Relaxed structures from a DFT study of Mg on Ga's site at the Ga core of the perfect 60° dislocation in GaAs (F-43m)

They can include metastable forms and reference structures, such as a clean host or a free molecule. Learned potentials proposed many of the starting structures, and made any amorphous part.

The defect in the dipole's cell (As288Ga287Mg, charge +1), relaxed in r2SCAN:
576
Lattice="18.9511 -19.7375 -0.8986 22.6495 19.7375 0.508 0 0 16.0337" pbc="T T T"
As 24.852 -0.433 -0.229
Ga 27.097 0.453 -0.216
As 23.015 -3.711 0.009
Ga 18.34 -2.878 -0.002
Ga 25.317 -2.873 0.018
Ga 23.18 -6.174 0.14
As 16.102 -3.749 0.085
As 20.646 -16.859 0.214
Ga 23.03 -16.026 0.208
As 23.189 -13.561 0.237
As 25.601 -10.286 0.231
Ga 20.932 -9.449 0.223
As 20.874 -6.99 0.162
As 27.939 -6.945 0.206
Ga 16.271 -6.187 0.223
As 30.272 -3.489 0.192
Ga 16.155 -16.002 0.276
As 16.283 -13.556 0.33
Ga 25.554 -12.775 0.252
Ga 18.592 -12.727 0.268
As 18.626 -10.275 0.268
Ga 27.947 -9.462 0.27
Ga 30.278 -6.046 0.27
Ga 14.073 -9.464 0.387
As 14.013 -7.046 0.392
Ga 11.641 -3.014 0.419
As 11.135 -0.64 0.384
As 11.788 -10.267 0.512
Ga 32.756 -2.84 0.509
Ga 9.47 -6.363 0.623
As 7.157 -7.044 0.727
As 9.466 -3.982 0.747
As 40.411 -0.438 0.671
As 33.328 -0.345 0.747
Ga 35.992 0.536 0.722
As 36.468 2.937 0.849
Ga 5.162 -2.857 0.879
Mg 30.656 0.574 0.892
Ga 32.1 4.018 0.952
Ga 34.452 7.07 0.957
As 5.702 -0.442 1.074
Ga 8.132 0.329 1.067
Ga 1.194 0.445 1.051
As 8.823 2.739 1.139
As 29.949 3.03 1.118
As 32.139 6.395 1.057
As 11.316 5.992 1.25
Ga 27.567 7.074 1.239
Ga 29.81 10.288 1.165
Ga 11.361 3.442 1.265
As 25.321 6.18 1.345
Ga 13.652 6.909 1.325
As 13.654 9.431 1.274
As 27.522 9.494 1.258
Ga 15.997 10.257 1.347
Ga 22.971 10.277 1.35
Ga 25.325 13.586 1.341
Ga 25.47 3.732 1.394
As 18.408 6.148 1.405
Ga 20.714 6.978 1.4
As 20.667 9.441 1.375
As 23.021 12.735 1.381
As 16.054 12.75 1.353
Ga 18.413 13.547 1.399
As 25.493 16.039 1.423
As 14.448 -0.544 1.543
As 16.258 2.831 1.46
As 23.231 2.855 1.5
Ga 18.561 3.681 1.489
As 18.602 16.018 1.462
Ga 20.983 16.86 1.47
As 21.383 -0.44 1.749
Ga 16.68 0.383 1.665
Ga 23.645 0.415 1.733
As 28.458 -0.354 1.779
As 19.523 -3.714 2.024
Ga 21.799 -2.881 1.985
As 26.577 -3.692 2.064
Ga 14.933 -2.928 2.072
Ga 28.882 -2.771 2.111
Ga 19.547 -16.016 2.227
Ga 22.043 -12.735 2.243
As 22.089 -10.272 2.23
Ga 24.419 -9.465 2.226
As 17.424 -7.005 2.228
As 24.378 -6.992 2.161
Ga 19.702 -6.166 2.159
Ga 26.701 -6.162 2.188
As 17.203 -16.874 2.267
As 19.711 -13.56 2.265
As 29.114 -10.333 2.294
Ga 17.491 -9.448 2.278
As 31.463 -6.91 2.309
Ga 15.198 -12.703 2.352
As 15.204 -10.275 2.379
Ga 12.868 -6.258 2.415
As 12.748 -3.847 2.402
Ga 10.636 -9.512 2.541
Ga 33.837 -6.148 2.452
As 33.983 -3.65 2.501
As 10.61 -7.116 2.6
Ga 36.423 -2.876 2.566
As 36.942 -0.437 2.709
Ga 39.355 0.434 2.682
Ga 6.068 -6.204 2.756
Ga 8.454 -3.092 2.793
As 6.151 -3.774 2.858
Ga 33.065 0.85 2.863
Ga 35.491 3.851 2.885
As 2.26 -0.417 3.049
As 33.154 3.215 2.977
As 35.547 6.259 2.951
As 9.042 -0.726 3.095
Ga 4.644 0.436 3.076
As 5.205 2.861 3.108
Ga 7.655 3.615 3.138
Ga 28.804 3.838 3.121
Ga 30.983 7.122 3.087
As 30.962 9.521 3.146
As 7.759 6.105 3.162
As 28.73 6.262 3.206
Ga 10.14 6.877 3.234
As 12.671 2.7 3.308
As 24.112 9.451 3.344
Ga 12.483 10.296 3.258
Ga 26.391 10.306 3.276
As 26.42 12.741 3.329
Ga 13.148 0.23 3.426
As 26.624 2.897 3.402
Ga 14.993 3.629 3.421
As 14.88 6.114 3.353
As 21.887 6.156 3.407
Ga 17.207 6.958 3.396
Ga 24.166 7 3.352
As 17.176 9.438 3.361
Ga 19.505 10.257 3.379
As 19.563 12.726 3.399
Ga 21.893 13.56 3.395
Ga 24.423 16.887 3.442
As 19.776 2.855 3.516
Ga 22.052 3.699 3.484
As 22.084 16.02 3.463
As 17.907 -0.446 3.717
Ga 20.169 0.408 3.708
Ga 27.142 0.488 3.665
As 24.895 -0.428 3.76
As 23.016 -3.709 4.021
Ga 18.339 -2.878 4.005
Ga 25.319 -2.871 4.02
Ga 23.181 -6.172 4.149
As 16.102 -3.75 4.094
As 20.646 -16.86 4.222
Ga 23.03 -16.026 4.217
As 23.19 -13.561 4.246
As 25.604 -10.284 4.24
Ga 20.931 -9.45 4.232
As 20.875 -6.99 4.172
As 27.947 -6.939 4.215
Ga 16.27 -6.188 4.233
As 30.298 -3.469 4.183
Ga 16.137 -16.017 4.284
As 16.281 -13.567 4.341
Ga 25.555 -12.773 4.261
Ga 18.589 -12.732 4.278
As 18.626 -10.279 4.278
Ga 27.95 -9.456 4.28
Ga 30.285 -6.019 4.282
Ga 14.071 -9.466 4.399
As 14.012 -7.047 4.401
Ga 11.641 -3.016 4.427
As 11.135 -0.641 4.39
As 11.785 -10.269 4.525
Ga 32.807 -2.803 4.493
Ga 9.469 -6.364 4.632
As 7.156 -7.046 4.735
As 40.412 -0.438 4.678
Ga 35.947 0.473 4.745
As 9.465 -3.983 4.755
As 33.489 -0.364 4.828
Ga 5.16 -2.856 4.887
As 36.463 2.891 4.86
Ga 34.445 7.068 4.983
As 5.699 -0.441 5.083
Ga 8.128 0.33 5.077
Ga 1.193 0.445 5.058
As 8.823 2.74 5.147
Ga 32.117 4 5.08
As 32.132 6.382 5.071
As 29.907 3.101 5.151
Ga 27.572 7.058 5.223
Ga 29.809 10.286 5.172
Ga 11.361 3.442 5.274
As 11.316 5.993 5.259
As 25.322 6.178 5.35
Ga 13.652 6.91 5.334
As 13.654 9.432 5.284
As 27.524 9.483 5.257
Ga 25.324 13.587 5.349
Ga 25.463 3.731 5.399
As 18.408 6.148 5.413
Ga 20.714 6.978 5.407
As 20.667 9.441 5.383
Ga 15.997 10.26 5.356
Ga 22.971 10.277 5.356
As 23.02 12.735 5.389
As 16.053 12.754 5.363
Ga 18.412 13.551 5.404
As 25.492 16.04 5.431
As 16.259 2.831 5.468
As 23.226 2.854 5.501
Ga 18.562 3.682 5.495
As 18.6 16.021 5.466
Ga 20.981 16.861 5.476
As 14.449 -0.544 5.551
As 21.388 -0.44 5.747
Ga 16.68 0.383 5.673
Ga 23.652 0.415 5.713
As 28.293 -0.37 5.777
As 19.522 -3.715 6.032
Ga 21.796 -2.882 5.992
As 26.603 -3.664 6.069
Ga 14.933 -2.927 6.08
Ga 28.945 -2.782 6.132
Ga 30.26 0.912 6.108
Ga 19.544 -16.017 6.234
As 22.094 -10.269 6.238
Ga 24.424 -9.457 6.233
As 17.422 -7.008 6.237
As 24.387 -6.981 6.169
Ga 19.701 -6.168 6.167
Ga 26.713 -6.144 6.194
As 17.203 -16.878 6.273
As 19.713 -13.561 6.274
Ga 22.045 -12.733 6.251
As 29.115 -10.33 6.303
Ga 17.488 -9.452 6.287
As 31.466 -6.904 6.316
Ga 15.188 -12.714 6.361
As 15.202 -10.283 6.387
Ga 12.869 -6.256 6.424
As 12.748 -3.846 6.411
Ga 33.838 -6.135 6.463
As 33.986 -3.642 6.512
Ga 10.635 -9.507 6.552
As 10.61 -7.112 6.609
Ga 36.426 -2.873 6.578
As 36.97 -0.441 6.724
Ga 39.356 0.429 6.696
Ga 6.067 -6.204 6.763
Ga 8.454 -3.092 6.801
As 6.15 -3.774 6.866
Ga 32.546 0.765 6.86
Ga 35.477 3.814 6.892
As 33.19 3.101 7.012
As 35.545 6.23 6.959
As 9.042 -0.726 7.103
As 2.256 -0.416 7.059
Ga 4.64 0.436 7.085
As 5.204 2.861 7.117
Ga 7.655 3.615 7.147
Ga 30.99 7.13 7.101
Ga 28.757 3.911 7.162
As 7.76 6.106 7.171
As 28.717 6.315 7.226
Ga 10.14 6.878 7.243
As 30.962 9.529 7.156
As 12.672 2.701 7.316
Ga 12.484 10.302 7.267
Ga 26.393 10.3 7.277
As 26.42 12.738 7.334
Ga 13.149 0.231 7.434
As 26.602 2.908 7.422
Ga 14.994 3.629 7.43
As 14.881 6.115 7.362
As 21.888 6.156 7.414
Ga 17.208 6.959 7.404
Ga 24.166 7.002 7.358
As 17.177 9.439 7.369
As 24.112 9.452 7.351
Ga 19.505 10.26 7.387
As 19.561 12.729 7.407
Ga 21.892 13.561 7.403
As 19.775 2.855 7.523
Ga 22.05 3.699 7.49
As 22.08 16.022 7.471
Ga 24.419 16.888 7.45
As 17.91 -0.446 7.722
Ga 20.173 0.409 7.71
Ga 27.046 0.492 7.718
As 24.829 -0.439 7.779
As 23.016 -3.711 8.027
Ga 18.338 -2.879 8.014
Ga 25.32 -2.875 8.026
As 16.101 -3.751 8.102
As 20.646 -16.86 8.23
Ga 23.029 -16.026 8.225
As 25.606 -10.28 8.248
Ga 20.93 -9.451 8.24
As 20.874 -6.991 8.18
As 27.953 -6.931 8.222
Ga 16.269 -6.189 8.241
Ga 23.18 -6.174 8.157
As 30.328 -3.45 8.206
Ga 16.134 -16.025 8.292
As 16.28 -13.573 8.348
As 23.191 -13.56 8.254
Ga 25.556 -12.771 8.269
Ga 18.586 -12.734 8.286
As 18.625 -10.281 8.285
Ga 27.952 -9.451 8.287
Ga 30.292 -6.01 8.289
Ga 14.07 -9.469 8.406
As 14.012 -7.049 8.409
Ga 11.641 -3.013 8.436
As 11.135 -0.639 8.399
As 11.785 -10.275 8.531
Ga 32.847 -2.753 8.516
Ga 9.469 -6.361 8.64
As 7.156 -7.042 8.743
As 40.413 -0.438 8.693
Ga 35.905 0.454 8.73
As 9.466 -3.981 8.763
As 33.502 -0.329 8.777
Ga 5.158 -2.856 8.895
As 36.472 2.872 8.864
Ga 32.133 3.99 9.037
Ga 34.444 7.06 8.983
As 5.697 -0.441 9.092
Ga 8.128 0.33 9.085
Ga 1.191 0.444 9.071
As 29.903 3.12 9.15
As 32.132 6.374 9.079
As 8.822 2.74 9.156
Ga 27.558 7.082 9.247
Ga 29.808 10.29 9.181
Ga 11.361 3.443 9.282
As 11.316 5.993 9.267
Ga 13.653 6.911 9.342
As 13.655 9.433 9.291
As 27.519 9.5 9.27
Ga 25.448 3.741 9.419
As 18.409 6.149 9.422
As 25.315 6.186 9.363
Ga 20.715 6.978 9.415
As 20.667 9.442 9.391
Ga 15.997 10.263 9.365
Ga 22.971 10.277 9.365
As 23.019 12.736 9.398
As 16.054 12.756 9.372
Ga 18.413 13.552 9.416
Ga 25.323 13.587 9.355
As 25.489 16.04 9.439
As 16.261 2.831 9.477
As 23.215 2.858 9.515
Ga 18.565 3.682 9.505
As 18.6 16.021 9.48
Ga 20.979 16.862 9.486
As 14.452 -0.543 9.559
Ga 16.684 0.384 9.68
Ga 23.622 0.419 9.738
As 21.368 -0.443 9.762
As 28.274 -0.363 9.78
As 19.521 -3.716 10.04
Ga 21.796 -2.883 10
As 26.599 -3.664 10.077
Ga 14.933 -2.927 10.088
Ga 28.937 -2.778 10.129
Ga 30.253 0.914 10.07
Ga 19.545 -16.018 10.243
As 22.094 -10.269 10.246
Ga 24.424 -9.457 10.241
As 17.422 -7.009 10.245
As 24.387 -6.981 10.177
Ga 19.7 -6.169 10.175
Ga 26.712 -6.145 10.201
As 17.206 -16.88 10.281
As 19.713 -13.561 10.282
Ga 22.044 -12.733 10.259
As 29.116 -10.329 10.31
Ga 17.487 -9.453 10.294
As 31.469 -6.903 10.323
Ga 15.186 -12.717 10.364
As 15.201 -10.286 10.394
Ga 12.869 -6.256 10.431
As 12.748 -3.845 10.418
Ga 33.841 -6.133 10.472
As 33.995 -3.642 10.527
Ga 10.636 -9.508 10.557
As 10.611 -7.112 10.616
Ga 36.429 -2.867 10.594
As 36.954 -0.433 10.722
Ga 39.342 0.428 10.706
Ga 6.067 -6.202 10.771
Ga 8.454 -3.091 10.809
Ga 32.546 0.746 10.799
As 6.15 -3.772 10.873
Ga 35.47 3.805 10.878
As 33.181 3.09 10.994
As 35.543 6.224 10.962
As 9.044 -0.725 11.11
As 2.255 -0.417 11.071
Ga 4.64 0.436 11.096
As 5.203 2.861 11.126
Ga 30.991 7.131 11.104
Ga 7.654 3.616 11.155
Ga 28.751 3.915 11.163
As 7.76 6.107 11.179
As 28.715 6.32 11.234
As 30.962 9.529 11.163
As 12.673 2.701 11.324
Ga 10.14 6.879 11.25
Ga 12.485 10.302 11.274
Ga 26.388 10.311 11.291
As 26.418 12.745 11.344
Ga 13.151 0.231 11.442
As 26.598 2.914 11.433
Ga 14.995 3.629 11.438
As 14.882 6.115 11.369
As 21.886 6.157 11.426
Ga 17.209 6.96 11.413
Ga 24.164 7.002 11.375
As 17.177 9.441 11.378
As 24.111 9.453 11.362
Ga 19.505 10.261 11.397
As 19.561 12.73 11.418
Ga 21.891 13.562 11.413
As 19.776 2.856 11.537
Ga 22.051 3.701 11.51
As 22.077 16.023 11.483
Ga 24.418 16.887 11.461
As 17.907 -0.446 11.735
Ga 20.168 0.409 11.729
Ga 27.033 0.498 11.724
As 24.821 -0.438 11.789
As 23.014 -3.712 12.036
Ga 18.339 -2.879 12.022
Ga 25.317 -2.874 12.035
As 16.102 -3.75 12.11
As 20.645 -16.86 12.24
Ga 23.029 -16.026 12.235
Ga 20.93 -9.451 12.248
As 20.874 -6.991 12.188
As 27.95 -6.934 12.23
Ga 16.27 -6.188 12.248
Ga 23.18 -6.174 12.165
As 30.316 -3.461 12.206
Ga 16.138 -16.021 12.294
As 23.19 -13.56 12.263
Ga 25.556 -12.772 12.277
Ga 18.587 -12.733 12.292
As 18.625 -10.28 12.293
As 25.605 -10.281 12.256
Ga 27.95 -9.454 12.295
Ga 30.288 -6.019 12.294
As 16.28 -13.571 12.353
Ga 14.072 -9.466 12.411
As 14.012 -7.047 12.417
Ga 11.641 -3.013 12.444
As 11.137 -0.638 12.407
As 11.787 -10.27 12.537
Ga 32.822 -2.776 12.52
Ga 9.47 -6.362 12.648
As 40.402 -0.436 12.704
Ga 35.894 0.468 12.725
As 7.157 -7.041 12.751
As 9.466 -3.981 12.771
As 33.473 -0.339 12.752
Ga 5.161 -2.856 12.904
As 36.472 2.879 12.861
Ga 32.151 3.999 13.011
Ga 34.446 7.066 12.982
As 5.701 -0.442 13.1
Ga 8.131 0.33 13.093
Ga 1.187 0.445 13.083
As 32.135 6.382 13.084
As 8.823 2.74 13.164
As 29.906 3.174 13.161
Ga 29.808 10.292 13.188
Ga 11.362 3.442 13.29
As 11.316 5.993 13.274
Ga 13.653 6.91 13.35
Ga 27.555 7.085 13.255
As 13.656 9.432 13.298
As 27.519 9.502 13.278
As 18.408 6.148 13.431
As 25.318 6.18 13.376
Ga 20.714 6.978 13.427
As 20.667 9.441 13.4
Ga 15.997 10.262 13.374
Ga 22.971 10.278 13.375
As 23.02 12.736 13.406
As 16.052 12.756 13.382
Ga 18.411 13.554 13.428
Ga 25.325 13.587 13.367
As 25.492 16.039 13.448
As 16.259 2.831 13.486
As 23.228 2.859 13.531
Ga 18.562 3.682 13.515
Ga 25.469 3.732 13.453
As 18.594 16.025 13.497
Ga 20.975 16.862 13.501
As 14.45 -0.543 13.569
Ga 16.681 0.384 13.691
As 21.377 -0.44 13.776
As 28.265 -0.367 13.782
Ga 23.635 0.42 13.761
As 19.521 -3.715 14.048
Ga 21.796 -2.881 14.01
Ga 30.211 0.962 14.001
As 26.595 -3.663 14.087
Ga 14.934 -2.927 14.097
Ga 28.934 -2.784 14.129
Ga 24.424 -9.458 14.25
As 24.386 -6.981 14.185
Ga 19.7 -6.168 14.183
Ga 26.711 -6.146 14.209
As 17.201 -16.874 14.29
Ga 19.546 -16.015 14.252
As 19.712 -13.559 14.29
Ga 22.045 -12.733 14.267
As 22.093 -10.268 14.255
As 29.114 -10.333 14.318
Ga 17.488 -9.451 14.301
As 17.422 -7.007 14.253
As 31.464 -6.91 14.33
Ga 15.19 -12.711 14.369
As 15.202 -10.281 14.401
Ga 12.87 -6.255 14.439
As 12.749 -3.844 14.427
Ga 33.834 -6.138 14.483
As 33.969 -3.638 14.543
Ga 10.639 -9.505 14.564
As 10.612 -7.11 14.624
Ga 36.409 -2.875 14.611
As 36.919 -0.432 14.728
Ga 39.339 0.436 14.719
Ga 32.573 0.798 14.73
Ga 6.068 -6.204 14.781
Ga 8.454 -3.093 14.818
As 6.151 -3.774 14.882
Ga 35.486 3.823 14.87
As 33.193 3.122 14.991
As 35.544 6.237 14.965
As 9.045 -0.727 15.119
As 2.261 -0.417 15.076
Ga 4.645 0.435 15.103
As 5.205 2.86 15.134
Ga 30.989 7.138 15.109
Ga 7.656 3.615 15.163
Ga 28.796 3.931 15.241
As 7.76 6.105 15.187
As 28.715 6.332 15.24
As 30.964 9.535 15.169
As 12.671 2.7 15.332
Ga 10.14 6.876 15.258
Ga 12.484 10.296 15.281
Ga 26.391 10.304 15.304
As 26.643 2.887 15.449
Ga 14.993 3.629 15.447
As 14.881 6.114 15.378
As 21.888 6.156 15.435
Ga 17.208 6.958 15.421
Ga 24.166 7.004 15.383
As 17.177 9.438 15.386
As 24.111 9.454 15.371
Ga 19.505 10.258 15.405
As 19.563 12.727 15.425
As 26.42 12.741 15.354
Ga 21.893 13.56 15.421
Ga 13.148 0.23 15.451
As 19.775 2.856 15.545
Ga 22.051 3.699 15.518
As 22.084 16.02 15.489
Ga 24.422 16.887 15.468
As 17.908 -0.445 15.744
Ga 20.17 0.409 15.738
